Relaxed structures from a DFT study of the reaction PH2* → PH* + H* (decomposition of an adsorbed fragment; the group's H moves to a surface Si atom that is two bonds from its site, and its P atom bonds to a surface Ge atom that is two bonds from its site) at the two atoms of one dimer (Si-PH2 and Si-H) on otherwise clean Si0.5Ge0.5(001)-2×1, strained to the lattice of Si (−2.0%)

They can include metastable forms and reference structures, such as a clean host or a free molecule. Learned potentials proposed many of the starting structures, and made any amorphous part.

A slab (Ge55H35PSi57), relaxed in r2SCAN+rVV10 with the first 64 atoms held:
148
Lattice="15.3748 0 0 0 15.3748 0 0 0 25" pbc="T T F"
H 1.922 0.803 6.033
H 5.766 0.766 6
H 9.609 0.803 6.033
H 13.453 0.766 6
H 1.922 3.04 6.033
H 9.609 3.04 6.033
H 5.766 3.078 6
H 13.453 3.078 6
H 1.922 4.647 6.033
H 5.766 4.647 6.033
H 9.609 4.61 6
H 13.453 4.61 6
H 1.922 6.884 6.033
H 5.766 6.884 6.033
H 9.609 6.921 6
H 13.453 6.921 6
H 1.922 8.453 6
H 5.766 8.453 6
H 9.609 8.453 6
H 13.453 8.491 6.033
H 13.453 10.728 6.033
H 1.922 10.765 6
H 5.766 10.765 6
H 9.609 10.765 6
H 1.922 12.335 6.033
H 5.766 12.335 6.033
H 9.609 12.297 6
H 13.453 12.335 6.033
H 1.922 14.571 6.033
H 5.766 14.571 6.033
H 9.609 14.609 6
H 13.453 14.571 6.033
Si 1.922 1.922 7.018
Ge 5.766 1.922 7.018
Si 9.609 1.922 7.018
Ge 13.453 1.922 7.018
Si 1.922 5.766 7.018
Si 5.766 5.766 7.018
Ge 9.609 5.766 7.018
Ge 13.453 5.766 7.018
Ge 1.922 9.609 7.018
Ge 5.766 9.609 7.018
Ge 9.609 9.609 7.018
Si 13.453 9.609 7.018
Si 1.922 13.453 7.018
Si 5.766 13.453 7.018
Ge 9.609 13.453 7.018
Si 13.453 13.453 7.018
Si 0 1.922 8.424
Ge 3.844 1.922 8.424
Si 7.687 1.922 8.424
Ge 11.531 1.922 8.424
Ge 0 5.766 8.424
Si 3.844 5.766 8.424
Ge 7.687 5.766 8.424
Ge 11.531 5.766 8.424
Ge 0 9.609 8.424
Si 3.844 9.609 8.424
Si 7.687 9.609 8.424
Si 11.531 9.609 8.424
Ge 0 13.453 8.424
Ge 3.844 13.453 8.424
Si 7.687 13.453 8.424
Si 11.531 13.453 8.424
Si 7.694 0.002 9.778
Si 15.345 0.028 9.807
Ge 7.63 3.818 9.842
Si 11.564 3.84 9.827
Ge 15.292 3.813 9.839
Si 3.853 3.871 9.788
Si 0.018 7.687 9.82
Ge 3.885 7.689 9.817
Ge 7.698 7.712 9.843
Ge 11.582 7.716 9.844
Ge 3.843 11.502 9.838
Si 7.67 11.53 9.789
Si 11.525 11.531 9.776
Si 15.337 11.533 9.821
Ge 3.873 0 9.867
Ge 11.581 15.343 9.863
Si 1.887 0.032 11.122
Ge 1.925 3.818 11.143
Si 1.93 7.721 11.128
Si 1.869 11.514 11.133
Si 9.6 11.526 11.103
Si 9.587 15.359 11.139
Ge 9.623 3.796 11.168
Si 9.645 7.716 11.17
Ge 5.836 -0.001 11.312
Si 13.398 3.812 11.301
Ge 5.689 3.857 11.327
Ge 13.531 7.704 11.318
Ge 5.785 11.522 11.311
Ge 13.418 11.544 11.27
Si 13.511 15.372 11.307
Ge 5.79 7.704 11.353
Si 1.925 1.889 12.506
Si 9.59 1.857 12.527
Ge 1.924 5.8 12.523
Ge 9.602 5.779 12.528
Si 1.906 9.618 12.472
Si 9.57 9.63 12.471
Si 9.574 13.439 12.455
Ge 1.896 13.471 12.484
Si 13.431 1.91 12.691
Si 13.502 9.634 12.732
Si 13.479 13.468 12.719
Ge 5.711 1.921 12.805
Ge 13.516 5.725 12.769
Ge 5.793 5.774 12.839
Ge 5.772 13.45 12.814
Ge 5.778 9.626 12.851
Ge 0.047 2.035 14.022
Si 3.68 9.519 14.041
Ge 11.463 9.562 13.986
Si 0.106 9.701 14.009
Si 0.046 13.273 14.049
Ge 11.445 13.622 14
Si 3.676 1.789 14.069
Ge 11.455 1.825 14.053
Ge 7.766 2.007 14.137
Si 0.118 5.627 14.129
Ge 11.494 5.805 14.131
Si 7.856 9.695 14.07
Si 7.827 13.327 14.057
Si 3.722 13.623 14.085
Ge 7.832 5.718 14.18
Ge 3.763 5.95 14.183
Si 0.96 7.683 14.804
Ge 2.812 11.574 14.847
Si 8.697 15.334 14.835
Ge 2.819 3.849 14.913
Si 10.509 3.817 14.882
Ge 10.491 11.584 14.869
Ge 0.912 15.313 14.9
Si 10.765 7.727 15.328
Si 8.373 7.76 15.309
Si 0.514 11.485 15.532
Si 0.519 3.824 15.609
Si 3.157 7.806 15.603
Si 8.211 11.525 15.56
Ge 3.287 0.015 15.719
Ge 10.976 0.003 15.712
Ge 8.266 3.832 15.794
H 11.356 7.797 16.695
H 6.262 7.856 17.072
P 7.624 7.673 17.448
H 7.83 9.061 17.688

A slab (Ge55H35PSi57), relaxed in r2SCAN+rVV10 with the first 64 atoms held:
148
Lattice="15.3748 0 0 0 15.3748 0 0 0 25" pbc="T T F"
H 1.922 0.803 6.033
H 5.766 0.766 6
H 9.609 0.803 6.033
H 13.453 0.766 6
H 1.922 3.04 6.033
H 9.609 3.04 6.033
H 5.766 3.078 6
H 13.453 3.078 6
H 1.922 4.647 6.033
H 5.766 4.647 6.033
H 9.609 4.61 6
H 13.453 4.61 6
H 1.922 6.884 6.033
H 5.766 6.884 6.033
H 9.609 6.921 6
H 13.453 6.921 6
H 1.922 8.453 6
H 5.766 8.453 6
H 9.609 8.453 6
H 13.453 8.491 6.033
H 13.453 10.728 6.033
H 1.922 10.765 6
H 5.766 10.765 6
H 9.609 10.765 6
H 1.922 12.335 6.033
H 5.766 12.335 6.033
H 9.609 12.297 6
H 13.453 12.335 6.033
H 1.922 14.571 6.033
H 5.766 14.571 6.033
H 9.609 14.609 6
H 13.453 14.571 6.033
Si 1.922 1.922 7.018
Ge 5.766 1.922 7.018
Si 9.609 1.922 7.018
Ge 13.453 1.922 7.018
Si 1.922 5.766 7.018
Si 5.766 5.766 7.018
Ge 9.609 5.766 7.018
Ge 13.453 5.766 7.018
Ge 1.922 9.609 7.018
Ge 5.766 9.609 7.018
Ge 9.609 9.609 7.018
Si 13.453 9.609 7.018
Si 1.922 13.453 7.018
Si 5.766 13.453 7.018
Ge 9.609 13.453 7.018
Si 13.453 13.453 7.018
Si 0 1.922 8.424
Ge 3.844 1.922 8.424
Si 7.687 1.922 8.424
Ge 11.531 1.922 8.424
Ge 0 5.766 8.424
Si 3.844 5.766 8.424
Ge 7.687 5.766 8.424
Ge 11.531 5.766 8.424
Ge 0 9.609 8.424
Si 3.844 9.609 8.424
Si 7.687 9.609 8.424
Si 11.531 9.609 8.424
Ge 0 13.453 8.424
Ge 3.844 13.453 8.424
Si 7.687 13.453 8.424
Si 11.531 13.453 8.424
Si 7.666 0 9.79
Si 15.318 0.029 9.814
Ge 7.677 3.816 9.834
Si 11.604 3.845 9.83
Ge 15.33 3.815 9.845
Si 3.894 3.867 9.788
Ge 3.824 7.688 9.818
Ge 7.658 7.714 9.842
Ge 11.544 7.719 9.841
Si 15.343 7.686 9.825
Ge 3.878 11.504 9.834
Si 7.702 11.527 9.772
Si 11.561 11.532 9.779
Si 15.365 11.533 9.816
Ge 11.546 15.342 9.863
Ge 3.833 15.373 9.873
Si 1.849 0.029 11.148
Ge 1.979 3.814 11.144
Si 1.867 7.715 11.144
Si 1.907 11.512 11.118
Si 9.625 11.523 11.086
Ge 9.667 3.805 11.169
Si 9.596 7.724 11.163
Si 9.555 15.349 11.156
Si 13.466 0.007 11.302
Ge 5.75 3.839 11.313
Si 13.444 3.832 11.313
Ge 5.732 7.699 11.335
Ge 13.475 7.712 11.325
Ge 5.838 11.527 11.29
Ge 13.468 11.542 11.277
Ge 5.789 15.367 11.318
Si 1.923 1.896 12.524
Si 9.6 1.865 12.524
Ge 1.919 5.787 12.538
Ge 9.669 5.794 12.52
Si 1.905 9.629 12.468
Si 9.644 9.64 12.461
Ge 1.907 13.447 12.493
Si 9.593 13.411 12.46
Si 13.442 1.922 12.688
Si 13.478 9.639 12.749
Si 13.498 13.481 12.707
Ge 5.722 1.918 12.815
Ge 13.479 5.744 12.792
Ge 5.751 5.765 12.807
Ge 5.751 9.626 12.813
Ge 5.794 13.434 12.814
Ge 0.042 1.868 14.042
Si 0.098 9.547 14.001
Si 7.841 9.62 14.002
Si 3.674 9.706 14.035
Ge 11.45 9.676 14.03
Ge 11.471 13.323 13.985
Ge 7.79 1.776 14.122
Si 3.688 1.997 14.082
Ge 11.474 2.06 14.064
Si 0.093 5.911 14.121
Ge 7.801 5.851 14.119
Si 3.745 13.276 14.079
Si 7.842 13.544 14.074
Si 0.048 13.57 14.071
Ge 3.762 5.634 14.222
Ge 11.455 5.72 14.161
Si 2.8 7.697 14.816
Si 0.948 11.564 14.78
Si 8.783 11.574 14.823
Si 0.953 3.893 14.852
Ge 2.854 15.31 14.883
Ge 10.553 15.363 14.873
Ge 8.781 3.817 14.988
Si 10.888 7.736 15.293
Si 8.497 7.792 15.323
Si 0.575 7.767 15.518
Si 8.267 15.3 15.616
Si 11.077 3.847 15.652
Ge 3.221 11.487 15.665
Ge 11.054 11.525 15.681
Ge 0.474 15.373 15.691
Ge 3.213 3.74 15.755
H 11.397 7.813 16.695
H 6.319 8.025 17.012
P 7.64 7.684 17.419
H 7.974 9.024 17.756

A slab (Ge55H35PSi57), relaxed in r2SCAN+rVV10 with the first 64 atoms held:
148
Lattice="15.3748 0 0 0 15.3748 0 0 0 25" pbc="T T F"
H 1.922 0.803 6.033
H 5.766 0.766 6
H 9.609 0.803 6.033
H 13.453 0.766 6
H 1.922 3.04 6.033
H 9.609 3.04 6.033
H 5.766 3.078 6
H 13.453 3.078 6
H 1.922 4.647 6.033
H 5.766 4.647 6.033
H 9.609 4.61 6
H 13.453 4.61 6
H 1.922 6.884 6.033
H 5.766 6.884 6.033
H 9.609 6.921 6
H 13.453 6.921 6
H 1.922 8.453 6
H 5.766 8.453 6
H 9.609 8.453 6
H 13.453 8.491 6.033
H 13.453 10.728 6.033
H 1.922 10.765 6
H 5.766 10.765 6
H 9.609 10.765 6
H 1.922 12.335 6.033
H 5.766 12.335 6.033
H 9.609 12.297 6
H 13.453 12.335 6.033
H 1.922 14.571 6.033
H 5.766 14.571 6.033
H 9.609 14.609 6
H 13.453 14.571 6.033
Si 1.922 1.922 7.018
Ge 5.766 1.922 7.018
Si 9.609 1.922 7.018
Ge 13.453 1.922 7.018
Si 1.922 5.766 7.018
Si 5.766 5.766 7.018
Ge 9.609 5.766 7.018
Ge 13.453 5.766 7.018
Ge 1.922 9.609 7.018
Ge 5.766 9.609 7.018
Ge 9.609 9.609 7.018
Si 13.453 9.609 7.018
Si 1.922 13.453 7.018
Si 5.766 13.453 7.018
Ge 9.609 13.453 7.018
Si 13.453 13.453 7.018
Si 0 1.922 8.424
Ge 3.844 1.922 8.424
Si 7.687 1.922 8.424
Ge 11.531 1.922 8.424
Ge 0 5.766 8.424
Si 3.844 5.766 8.424
Ge 7.687 5.766 8.424
Ge 11.531 5.766 8.424
Ge 0 9.609 8.424
Si 3.844 9.609 8.424
Si 7.687 9.609 8.424
Si 11.531 9.609 8.424
Ge 0 13.453 8.424
Ge 3.844 13.453 8.424
Si 7.687 13.453 8.424
Si 11.531 13.453 8.424
Si 7.676 0 9.803
Si 15.316 0.027 9.812
Ge 15.32 3.821 9.841
Si 3.888 3.875 9.789
Ge 3.83 7.681 9.813
Ge 7.668 7.709 9.843
Ge 11.576 7.699 9.82
Si 15.358 7.686 9.819
Si -0.001 11.534 9.809
Ge 3.864 11.509 9.816
Si 7.695 11.536 9.766
Si 11.587 11.55 9.757
Ge 7.663 3.809 9.858
Si 11.558 3.841 9.869
Ge 11.526 15.336 9.879
Ge 3.844 15.371 9.882
Si 9.65 11.549 11.03
Si 1.848 0.028 11.144
Ge 1.968 3.817 11.14
Si 1.877 7.716 11.143
Si 9.637 7.664 11.119
Si 1.909 11.511 11.117
Si 9.543 15.309 11.213
Si 13.459 0.004 11.299
Ge 9.616 3.829 11.271
Ge 5.731 3.88 11.333
Si 13.43 3.863 11.306
Ge 5.732 7.674 11.326
Ge 13.495 7.72 11.31
Ge 5.81 11.53 11.256
Ge 13.483 11.544 11.263
Ge 5.806 15.362 11.342
Si 9.747 9.629 12.276
Si 1.911 1.897 12.516
Ge 1.904 5.787 12.537
Si 1.926 9.63 12.469
Ge 1.891 13.448 12.49
Si 9.53 13.364 12.531
Si 9.57 1.792 12.633
Ge 9.562 5.841 12.631
Si 13.469 1.945 12.653
Ge 5.746 9.623 12.745
Si 13.498 9.643 12.728
Si 13.495 13.473 12.702
Ge 5.682 1.939 12.803
Ge 13.458 5.773 12.798
Ge 5.771 13.405 12.822
Ge 5.796 5.793 12.875
Si 7.939 9.652 13.653
Ge 11.454 9.736 13.948
Ge 0.042 1.884 14.035
Ge 11.533 2.132 14.036
Si 0.11 9.556 13.988
Si 3.703 9.704 14.033
Ge 11.47 13.287 13.979
Si 3.663 2.006 14.083
Si 0.078 5.933 14.125
Si 3.722 13.266 14.076
Si 0.04 13.573 14.071
Ge 7.686 2.099 14.194
Ge 3.754 5.639 14.208
Ge 11.43 5.862 14.168
Si 7.765 13.218 14.168
Ge 7.781 5.868 14.331
Si 0.944 3.914 14.846
Si 2.802 7.703 14.811
Si 0.949 11.569 14.781
Ge 10.784 0.021 14.856
Ge 2.848 15.309 14.876
Si 8.419 15.351 14.871
Si 10.807 7.876 15.279
Si 8.419 8.067 15.262
Si 8.526 11.215 15.256
Si 10.783 3.937 15.394
Si 0.577 7.786 15.517
Ge 10.984 11.484 15.646
Ge 0.466 0.007 15.681
Ge 3.223 11.482 15.665
Ge 3.201 3.755 15.751
Ge 8.318 3.909 15.78
H 6.407 9.678 16.397
H 11.517 3.81 16.688
H 11.365 7.978 16.66
P 7.748 9.669 16.894

A slab (Ge55H35PSi57), relaxed in r2SCAN+rVV10 with the first 64 atoms held:
148
Lattice="15.3748 0 0 0 15.3748 0 0 0 25" pbc="T T F"
H 1.922 0.803 6.033
H 5.766 0.766 6
H 9.609 0.803 6.033
H 13.453 0.766 6
H 1.922 3.04 6.033
H 9.609 3.04 6.033
H 5.766 3.078 6
H 13.453 3.078 6
H 1.922 4.647 6.033
H 5.766 4.647 6.033
H 9.609 4.61 6
H 13.453 4.61 6
H 1.922 6.884 6.033
H 5.766 6.884 6.033
H 9.609 6.921 6
H 13.453 6.921 6
H 1.922 8.453 6
H 5.766 8.453 6
H 9.609 8.453 6
H 13.453 8.491 6.033
H 13.453 10.728 6.033
H 1.922 10.765 6
H 5.766 10.765 6
H 9.609 10.765 6
H 1.922 12.335 6.033
H 5.766 12.335 6.033
H 9.609 12.297 6
H 13.453 12.335 6.033
H 1.922 14.571 6.033
H 5.766 14.571 6.033
H 9.609 14.609 6
H 13.453 14.571 6.033
Si 1.922 1.922 7.018
Ge 5.766 1.922 7.018
Si 9.609 1.922 7.018
Ge 13.453 1.922 7.018
Si 1.922 5.766 7.018
Si 5.766 5.766 7.018
Ge 9.609 5.766 7.018
Ge 13.453 5.766 7.018
Ge 1.922 9.609 7.018
Ge 5.766 9.609 7.018
Ge 9.609 9.609 7.018
Si 13.453 9.609 7.018
Si 1.922 13.453 7.018
Si 5.766 13.453 7.018
Ge 9.609 13.453 7.018
Si 13.453 13.453 7.018
Si 0 1.922 8.424
Ge 3.844 1.922 8.424
Si 7.687 1.922 8.424
Ge 11.531 1.922 8.424
Ge 0 5.766 8.424
Si 3.844 5.766 8.424
Ge 7.687 5.766 8.424
Ge 11.531 5.766 8.424
Ge 0 9.609 8.424
Si 3.844 9.609 8.424
Si 7.687 9.609 8.424
Si 11.531 9.609 8.424
Ge 0 13.453 8.424
Ge 3.844 13.453 8.424
Si 7.687 13.453 8.424
Si 11.531 13.453 8.424
Si 15.311 0.024 9.813
Ge 7.66 3.819 9.837
Ge 15.315 3.817 9.845
Si 3.89 3.872 9.793
Si 11.575 3.854 9.846
Ge 3.821 7.682 9.806
Ge 7.668 7.707 9.842
Ge 11.57 7.696 9.826
Si 15.357 7.686 9.817
Si 0.001 11.535 9.816
Ge 3.88 11.511 9.827
Si 7.705 11.534 9.768
Si 11.591 11.549 9.756
Si 7.672 15.373 9.809
Ge 11.515 15.338 9.888
Ge 3.835 15.367 9.88
Si 9.659 11.583 11.032
Si 1.843 0.021 11.145
Ge 1.966 3.811 11.14
Si 1.874 7.717 11.143
Si 9.627 7.693 11.137
Si 1.917 11.51 11.119
Ge 9.627 3.836 11.204
Si 9.53 15.314 11.234
Si 13.423 3.839 11.316
Ge 5.746 3.85 11.333
Ge 5.723 7.699 11.309
Ge 13.495 7.722 11.309
Ge 5.832 11.549 11.278
Ge 13.482 11.55 11.272
Ge 5.792 15.334 11.337
Si 13.457 15.363 11.3
Si 9.762 9.659 12.283
Si 1.912 1.891 12.515
Si 9.589 1.89 12.547
Ge 1.903 5.783 12.531
Si 1.932 9.627 12.471
Ge 1.897 13.444 12.5
Ge 9.59 5.815 12.611
Si 9.535 13.365 12.561
Si 13.454 1.913 12.667
Si 13.502 9.642 12.733
Si 13.468 13.473 12.728
Ge 5.688 1.904 12.8
Ge 5.739 5.795 12.826
Ge 13.48 5.765 12.784
Ge 5.757 9.627 12.755
Ge 5.821 13.412 12.873
Si 7.954 9.685 13.657
Ge 0.039 1.874 14.037
Ge 11.492 1.939 14.035
Si 0.117 9.561 13.986
Si 3.71 9.704 14.037
Ge 11.464 9.718 13.963
Ge 11.457 13.22 14.034
Ge 7.737 1.763 14.122
Si 3.667 1.986 14.078
Si 0.086 5.932 14.128
Si 3.74 13.265 14.081
Si 0.033 13.575 14.075
Ge 3.738 5.637 14.211
Ge 11.458 5.839 14.159
Si 7.837 13.324 14.227
Ge 7.705 6.012 14.28
Si 0.944 3.906 14.84
Si 2.804 7.708 14.814
Si 0.952 11.576 14.783
Ge 2.845 15.295 14.886
Ge 10.533 15.268 14.881
Ge 8.472 3.858 15.1
Si 10.896 3.846 15.321
Si 10.84 7.844 15.289
Si 8.465 8.12 15.283
Si 8.525 11.255 15.262
Si 0.579 7.79 15.518
Si 8.257 15.256 15.57
Ge 0.465 0.003 15.69
Ge 3.203 3.74 15.745
Ge 10.989 11.432 15.719
Ge 3.225 11.482 15.667
H 6.406 9.66 16.374
H 11.318 3.766 16.747
H 11.396 7.931 16.67
P 7.737 9.685 16.897

A slab (Ge55H37PSi57), relaxed in r2SCAN+rVV10 with the first 64 atoms held:
150
Lattice="15.3748 0 0 0 15.3748 0 0 0 25" pbc="T T F"
H 1.922 0.803 6.033
H 5.766 0.766 6
H 9.609 0.803 6.033
H 13.453 0.766 6
H 1.922 3.04 6.033
H 9.609 3.04 6.033
H 5.766 3.078 6
H 13.453 3.078 6
H 1.922 4.647 6.033
H 5.766 4.647 6.033
H 9.609 4.61 6
H 13.453 4.61 6
H 1.922 6.884 6.033
H 5.766 6.884 6.033
H 9.609 6.921 6
H 13.453 6.921 6
H 1.922 8.453 6
H 5.766 8.453 6
H 9.609 8.453 6
H 13.453 8.491 6.033
H 13.453 10.728 6.033
H 1.922 10.765 6
H 5.766 10.765 6
H 9.609 10.765 6
H 1.922 12.335 6.033
H 5.766 12.335 6.033
H 9.609 12.297 6
H 13.453 12.335 6.033
H 1.922 14.571 6.033
H 5.766 14.571 6.033
H 9.609 14.609 6
H 13.453 14.571 6.033
Si 1.922 1.922 7.018
Ge 5.766 1.922 7.018
Si 9.609 1.922 7.018
Ge 13.453 1.922 7.018
Si 1.922 5.766 7.018
Si 5.766 5.766 7.018
Ge 9.609 5.766 7.018
Ge 13.453 5.766 7.018
Ge 1.922 9.609 7.018
Ge 5.766 9.609 7.018
Ge 9.609 9.609 7.018
Si 13.453 9.609 7.018
Si 1.922 13.453 7.018
Si 5.766 13.453 7.018
Ge 9.609 13.453 7.018
Si 13.453 13.453 7.018
Si 0 1.922 8.424
Ge 3.844 1.922 8.424
Si 7.687 1.922 8.424
Ge 11.531 1.922 8.424
Ge 0 5.766 8.424
Si 3.844 5.766 8.424
Ge 7.687 5.766 8.424
Ge 11.531 5.766 8.424
Ge 0 9.609 8.424
Si 3.844 9.609 8.424
Si 7.687 9.609 8.424
Si 11.531 9.609 8.424
Ge 0 13.453 8.424
Ge 3.844 13.453 8.424
Si 7.687 13.453 8.424
Si 11.531 13.453 8.424
Si 15.313 0.027 9.814
Ge 7.661 3.82 9.84
Si 3.893 3.871 9.797
Si 11.567 3.856 9.849
Ge 3.83 7.68 9.809
Ge 7.671 7.709 9.841
Ge 11.572 7.701 9.82
Si 15.363 7.683 9.817
Si 0.001 11.536 9.815
Ge 3.877 11.511 9.826
Si 7.7 11.532 9.765
Si 11.584 11.548 9.755
Si 7.667 15.372 9.805
Ge 15.314 3.817 9.85
Ge 11.517 15.335 9.881
Ge 3.84 15.369 9.883
Si 9.652 11.579 11.034
Si 1.844 0.027 11.147
Ge 1.967 3.812 11.143
Si 1.881 7.713 11.142
Si 9.636 7.675 11.129
Si 1.915 11.512 11.121
Ge 9.626 3.847 11.213
Si 9.532 15.334 11.215
Si 13.454 0.004 11.298
Ge 5.746 3.847 11.341
Si 13.415 3.835 11.319
Ge 5.732 7.671 11.319
Ge 13.498 7.702 11.303
Ge 5.828 11.548 11.277
Ge 13.475 11.553 11.266
Ge 5.796 15.355 11.345
Si 9.737 9.645 12.274
Si 1.91 1.893 12.524
Si 9.543 1.889 12.532
Ge 1.904 5.785 12.536
Si 1.935 9.625 12.466
Ge 1.896 13.447 12.498
Si 9.514 13.378 12.531
Ge 9.562 5.838 12.614
Si 13.429 1.917 12.686
Ge 5.743 9.618 12.738
Si 13.539 9.635 12.705
Si 13.49 13.481 12.715
Ge 5.716 1.912 12.831
Ge 13.465 5.755 12.796
Ge 5.767 5.779 12.854
Ge 5.807 13.42 12.861
Si 7.93 9.637 13.66
Ge 11.489 9.589 13.901
Ge 0.029 1.874 14.04
Ge 11.437 1.983 14.026
Si 0.129 9.552 13.99
Si 3.707 9.694 14.034
Ge 11.446 13.39 13.981
Ge 7.784 1.843 14.142
Si 3.673 1.988 14.081
Si 0.082 5.926 14.127
Si 3.734 13.269 14.081
Si 0.04 13.578 14.083
Ge 3.747 5.626 14.215
Ge 11.428 5.807 14.158
Si 7.82 13.388 14.217
Ge 7.755 5.906 14.295
Si 0.94 3.902 14.847
Si 2.807 7.693 14.815
Si 0.957 11.574 14.779
Ge 2.846 15.302 14.891
Ge 10.441 15.356 14.93
Si 8.382 11.267 15.236
Si 10.812 7.802 15.298
Si 8.431 8.067 15.283
Ge 10.804 11.447 15.277
Ge 8.395 3.834 15.44
Si 10.825 3.855 15.361
Si 0.58 7.78 15.523
Si 8.177 15.297 15.609
Ge 0.464 0.008 15.695
Ge 3.228 11.478 15.662
Ge 3.195 3.736 15.751
H 6.432 9.659 16.494
H 11.444 3.763 16.714
H 11.389 7.947 16.666
H 11.429 11.43 16.679
H 7.899 3.759 16.891
P 7.797 9.683 16.916

A slab (Ge55H35PSi57), relaxed in r2SCAN+rVV10 with the first 64 atoms held:
148
Lattice="15.3748 0 0 0 15.3748 0 0 0 25" pbc="T T F"
H 1.922 0.803 6.033
H 5.766 0.766 6
H 9.609 0.803 6.033
H 13.453 0.766 6
H 1.922 3.04 6.033
H 9.609 3.04 6.033
H 5.766 3.078 6
H 13.453 3.078 6
H 1.922 4.647 6.033
H 5.766 4.647 6.033
H 9.609 4.61 6
H 13.453 4.61 6
H 1.922 6.884 6.033
H 5.766 6.884 6.033
H 9.609 6.921 6
H 13.453 6.921 6
H 1.922 8.453 6
H 5.766 8.453 6
H 9.609 8.453 6
H 13.453 8.491 6.033
H 13.453 10.728 6.033
H 1.922 10.765 6
H 5.766 10.765 6
H 9.609 10.765 6
H 1.922 12.335 6.033
H 5.766 12.335 6.033
H 9.609 12.297 6
H 13.453 12.335 6.033
H 1.922 14.571 6.033
H 5.766 14.571 6.033
H 9.609 14.609 6
H 13.453 14.571 6.033
Si 1.922 1.922 7.018
Ge 5.766 1.922 7.018
Si 9.609 1.922 7.018
Ge 13.453 1.922 7.018
Si 1.922 5.766 7.018
Si 5.766 5.766 7.018
Ge 9.609 5.766 7.018
Ge 13.453 5.766 7.018
Ge 1.922 9.609 7.018
Ge 5.766 9.609 7.018
Ge 9.609 9.609 7.018
Si 13.453 9.609 7.018
Si 1.922 13.453 7.018
Si 5.766 13.453 7.018
Ge 9.609 13.453 7.018
Si 13.453 13.453 7.018
Si 0 1.922 8.424
Ge 3.844 1.922 8.424
Si 7.687 1.922 8.424
Ge 11.531 1.922 8.424
Ge 0 5.766 8.424
Si 3.844 5.766 8.424
Ge 7.687 5.766 8.424
Ge 11.531 5.766 8.424
Ge 0 9.609 8.424
Si 3.844 9.609 8.424
Si 7.687 9.609 8.424
Si 11.531 9.609 8.424
Ge 0 13.453 8.424
Ge 3.844 13.453 8.424
Si 7.687 13.453 8.424
Si 11.531 13.453 8.424
Si 15.314 0.027 9.812
Ge 7.66 3.819 9.841
Si 3.893 3.871 9.798
Ge 3.828 7.68 9.806
Ge 7.671 7.709 9.842
Ge 11.572 7.701 9.82
Si 15.363 7.683 9.815
Si 0.002 11.535 9.814
Ge 3.877 11.511 9.825
Si 7.702 11.533 9.767
Si 11.585 11.548 9.755
Si 7.67 15.372 9.806
Ge 15.313 3.817 9.85
Si 11.565 3.855 9.851
Ge 11.515 15.335 9.883
Ge 3.84 15.369 9.882
Si 9.656 11.581 11.037
Si 1.844 0.027 11.145
Ge 1.967 3.812 11.142
Si 1.88 7.713 11.141
Si 9.637 7.673 11.131
Si 1.915 11.511 11.12
Ge 9.622 3.844 11.216
Si 9.532 15.334 11.223
Si 13.456 0.005 11.294
Ge 5.745 3.846 11.343
Si 13.415 3.836 11.32
Ge 5.728 7.668 11.314
Ge 13.498 7.701 11.301
Ge 5.827 11.548 11.277
Ge 13.476 11.553 11.265
Ge 5.795 15.355 11.344
Si 9.734 9.647 12.274
Si 1.909 1.894 12.522
Si 9.548 1.892 12.545
Ge 1.902 5.785 12.535
Si 1.934 9.625 12.465
Ge 1.896 13.447 12.495
Si 9.51 13.373 12.542
Ge 9.565 5.83 12.619
Si 13.43 1.916 12.684
Ge 5.736 9.613 12.733
Si 13.54 9.634 12.702
Si 13.497 13.483 12.709
Ge 5.716 1.911 12.833
Ge 13.463 5.757 12.797
Ge 5.766 5.78 12.855
Ge 5.804 13.421 12.86
Si 7.921 9.633 13.654
Ge 11.497 9.588 13.905
Ge 0.028 1.873 14.039
Ge 11.447 1.99 14.033
Si 0.128 9.55 13.99
Si 3.705 9.693 14.033
Ge 11.46 13.393 13.982
Si 3.672 1.989 14.079
Si 0.08 5.926 14.125
Si 3.732 13.27 14.08
Si 0.041 13.578 14.081
Ge 7.775 1.845 14.154
Ge 3.745 5.626 14.214
Ge 11.43 5.806 14.163
Si 7.811 13.384 14.22
Ge 7.747 5.908 14.301
Si 0.939 3.901 14.845
Si 2.804 7.692 14.813
Si 0.956 11.572 14.777
Ge 2.843 15.304 14.888
Ge 10.45 15.359 14.921
Si 8.355 11.263 15.231
Si 10.808 7.802 15.298
Si 8.428 8.067 15.279
Ge 10.795 11.453 15.279
Si 10.821 3.856 15.368
Ge 8.38 3.837 15.474
Si 0.578 7.779 15.523
Si 8.186 15.292 15.601
Ge 0.462 0.008 15.694
Ge 3.194 3.737 15.749
Ge 3.226 11.479 15.659
H 6.417 9.643 16.486
H 11.458 3.767 16.713
H 11.383 7.944 16.667
P 7.782 9.678 16.91
